Relaxed structures: Bi3InS6

Hydrostatic pressure was applied to Bi3InS6. The atoms and the lattice relaxed at each pressure.

Bi3InS6 (R3m), relaxed in rev-vdW-DF2 (Quantum ESPRESSO):
{"group": "R3m", "cell": {"a": 3.989, "c": 55.063}, "sites": [["Bi", "3a", 0, 0, 0.4931], ["Bi", "3a", 0, 0, 0.8951], ["Bi", "3a", 0, 0, 0.997], ["In", "3a", 0, 0, 0.3957], ["S", "3a", 0, 0, 0.0837], ["S", "3a", 0, 0, 0.1943], ["S", "3a", 0, 0, 0.3036], ["S", "3a", 0, 0, 0.5888], ["S", "3a", 0, 0, 0.6981], ["S", "3a", 0, 0, 0.7996]]}

Bi3InS6 (R3m), relaxed in HSE06+D3 (VASP):
{"group": "R3m", "cell": {"a": 3.947, "c": 56.542}, "sites": [["Bi", "3a", 0, 0, 0.4942], ["Bi", "3a", 0, 0, 0.894], ["Bi", "3a", 0, 0, 0.9981], ["In", "3a", 0, 0, 0.3948], ["S", "3a", 0, 0, 0.0814], ["S", "3a", 0, 0, 0.1942], ["S", "3a", 0, 0, 0.306], ["S", "3a", 0, 0, 0.5863], ["S", "3a", 0, 0, 0.698], ["S", "3a", 0, 0, 0.802]]}

Bi3InS6 (R3m), relaxed in LDA (SIESTA):
{"group": "R3m", "cell": {"a": 3.955, "c": 52.552}, "sites": [["Bi", "3a", 0, 0, 0.0038], ["Bi", "3a", 0, 0, 0.1039], ["Bi", "3a", 0, 0, 0.5078], ["In", "3a", 0, 0, 0.6034], ["S", "3a", 0, 0, 0.2028], ["S", "3a", 0, 0, 0.3017], ["S", "3a", 0, 0, 0.4086], ["S", "3a", 0, 0, 0.6988], ["S", "3a", 0, 0, 0.8056], ["S", "3a", 0, 0, 0.9146]]}

Bi3InS6 (R3m), at 0.5 GPa, relaxed in r2SCAN+D3(BJ) (VASP):
{"group": "R3m", "cell": {"a": 3.949, "c": 54.966}, "sites": [["Bi", "3a", 0, 0, 0.0028], ["Bi", "3a", 0, 0, 0.1051], ["Bi", "3a", 0, 0, 0.5068], ["In", "3a", 0, 0, 0.6043], ["S", "3a", 0, 0, 0.2], ["S", "3a", 0, 0, 0.3018], ["S", "3a", 0, 0, 0.4117], ["S", "3a", 0, 0, 0.6959], ["S", "3a", 0, 0, 0.8058], ["S", "3a", 0, 0, 0.9169]]}

Bi3InS6 (R3m), at 0.5 GPa, relaxed in rev-vdW-DF2 (Quantum ESPRESSO):
{"group": "R3m", "cell": {"a": 3.979, "c": 54.488}, "sites": [["Bi", "3a", 0, 0, 0.0032], ["Bi", "3a", 0, 0, 0.1046], ["Bi", "3a", 0, 0, 0.5072], ["In", "3a", 0, 0, 0.604], ["S", "3a", 0, 0, 0.201], ["S", "3a", 0, 0, 0.3018], ["S", "3a", 0, 0, 0.4106], ["S", "3a", 0, 0, 0.697], ["S", "3a", 0, 0, 0.8057], ["S", "3a", 0, 0, 0.9158]]}

Bi3InS6 (R3m), at 0.5 GPa, relaxed in HSE06+D3 (VASP):
{"group": "R3m", "cell": {"a": 3.938, "c": 55.591}, "sites": [["Bi", "3a", 0, 0, 0.0024], ["Bi", "3a", 0, 0, 0.1055], ["Bi", "3a", 0, 0, 0.5063], ["In", "3a", 0, 0, 0.6048], ["S", "3a", 0, 0, 0.1989], ["S", "3a", 0, 0, 0.3019], ["S", "3a", 0, 0, 0.4127], ["S", "3a", 0, 0, 0.6949], ["S", "3a", 0, 0, 0.8058], ["S", "3a", 0, 0, 0.9178]]}

Bi3InS6 (R3m), at 0.5 GPa, relaxed in LDA (SIESTA):
{"group": "R3m", "cell": {"a": 3.947, "c": 52.211}, "sites": [["Bi", "3a", 0, 0, 0.0039], ["Bi", "3a", 0, 0, 0.1038], ["Bi", "3a", 0, 0, 0.508], ["In", "3a", 0, 0, 0.6032], ["S", "3a", 0, 0, 0.2032], ["S", "3a", 0, 0, 0.3016], ["S", "3a", 0, 0, 0.4083], ["S", "3a", 0, 0, 0.6991], ["S", "3a", 0, 0, 0.8056], ["S", "3a", 0, 0, 0.9143]]}

Bi3InS6 (R3m), at 1 GPa, relaxed in r2SCAN+D3(BJ) (VASP):
{"group": "R3m", "cell": {"a": 3.94, "c": 54.506}, "sites": [["Bi", "3a", 0, 0, 0.003], ["Bi", "3a", 0, 0, 0.1049], ["Bi", "3a", 0, 0, 0.5071], ["In", "3a", 0, 0, 0.6041], ["S", "3a", 0, 0, 0.2005], ["S", "3a", 0, 0, 0.3017], ["S", "3a", 0, 0, 0.4113], ["S", "3a", 0, 0, 0.6963], ["S", "3a", 0, 0, 0.8058], ["S", "3a", 0, 0, 0.9165]]}

Bi3InS6 (R3m), at 1 GPa, relaxed in rev-vdW-DF2 (Quantum ESPRESSO):
{"group": "R3m", "cell": {"a": 3.971, "c": 54.017}, "sites": [["Bi", "3a", 0, 0, 0.0034], ["Bi", "3a", 0, 0, 0.1044], ["Bi", "3a", 0, 0, 0.5074], ["In", "3a", 0, 0, 0.6038], ["S", "3a", 0, 0, 0.2015], ["S", "3a", 0, 0, 0.3018], ["S", "3a", 0, 0, 0.4102], ["S", "3a", 0, 0, 0.6974], ["S", "3a", 0, 0, 0.8057], ["S", "3a", 0, 0, 0.9154]]}

Bi3InS6 (R3m), at 1 GPa, relaxed in HSE06+D3 (VASP):
{"group": "R3m", "cell": {"a": 3.929, "c": 55.146}, "sites": [["Bi", "3a", 0, 0, 0.0026], ["Bi", "3a", 0, 0, 0.1053], ["Bi", "3a", 0, 0, 0.5065], ["In", "3a", 0, 0, 0.6045], ["S", "3a", 0, 0, 0.1994], ["S", "3a", 0, 0, 0.3018], ["S", "3a", 0, 0, 0.4123], ["S", "3a", 0, 0, 0.6953], ["S", "3a", 0, 0, 0.8058], ["S", "3a", 0, 0, 0.9173]]}

Bi3InS6 (R3m), at 1 GPa, relaxed in LDA (SIESTA):
{"group": "R3m", "cell": {"a": 3.94, "c": 51.921}, "sites": [["Bi", "3a", 0, 0, 0.004], ["Bi", "3a", 0, 0, 0.1037], ["Bi", "3a", 0, 0, 0.5082], ["In", "3a", 0, 0, 0.6031], ["S", "3a", 0, 0, 0.2036], ["S", "3a", 0, 0, 0.3015], ["S", "3a", 0, 0, 0.408], ["S", "3a", 0, 0, 0.6994], ["S", "3a", 0, 0, 0.8056], ["S", "3a", 0, 0, 0.914]]}

Bi3InS6 (R3m), at 1.5 GPa, relaxed in r2SCAN+D3(BJ) (VASP):
{"group": "R3m", "cell": {"a": 3.933, "c": 54.106}, "sites": [["Bi", "3a", 0, 0, 0.4927], ["Bi", "3a", 0, 0, 0.8953], ["Bi", "3a", 0, 0, 0.9969], ["In", "3a", 0, 0, 0.396], ["S", "3a", 0, 0, 0.0839], ["S", "3a", 0, 0, 0.1942], ["S", "3a", 0, 0, 0.3034], ["S", "3a", 0, 0, 0.5891], ["S", "3a", 0, 0, 0.6983], ["S", "3a", 0, 0, 0.7991]]}

Bi3InS6 (R3m), at 1.5 GPa, relaxed in rev-vdW-DF2 (Quantum ESPRESSO):
{"group": "R3m", "cell": {"a": 3.963, "c": 53.619}, "sites": [["Bi", "3a", 0, 0, 0.0035], ["Bi", "3a", 0, 0, 0.1043], ["Bi", "3a", 0, 0, 0.5076], ["In", "3a", 0, 0, 0.6036], ["S", "3a", 0, 0, 0.2019], ["S", "3a", 0, 0, 0.3018], ["S", "3a", 0, 0, 0.4097], ["S", "3a", 0, 0, 0.6978], ["S", "3a", 0, 0, 0.8057], ["S", "3a", 0, 0, 0.9151]]}

Bi3InS6 (R3m), at 1.5 GPa, relaxed in HSE06+D3 (VASP):
{"group": "R3m", "cell": {"a": 3.921, "c": 54.51}, "sites": [["Bi", "3a", 0, 0, 0.4931], ["Bi", "3a", 0, 0, 0.895], ["Bi", "3a", 0, 0, 0.9971], ["In", "3a", 0, 0, 0.3957], ["S", "3a", 0, 0, 0.0832], ["S", "3a", 0, 0, 0.1942], ["S", "3a", 0, 0, 0.3041], ["S", "3a", 0, 0, 0.5883], ["S", "3a", 0, 0, 0.6982], ["S", "3a", 0, 0, 0.8]]}

Bi3InS6 (R3m), at 1.5 GPa, relaxed in LDA (SIESTA):
{"group": "R3m", "cell": {"a": 3.933, "c": 51.66}, "sites": [["Bi", "3a", 0, 0, 0.4917], ["Bi", "3a", 0, 0, 0.8964], ["Bi", "3a", 0, 0, 0.9959], ["In", "3a", 0, 0, 0.397], ["S", "3a", 0, 0, 0.0863], ["S", "3a", 0, 0, 0.1943], ["S", "3a", 0, 0, 0.3004], ["S", "3a", 0, 0, 0.5923], ["S", "3a", 0, 0, 0.6985], ["S", "3a", 0, 0, 0.7961]]}
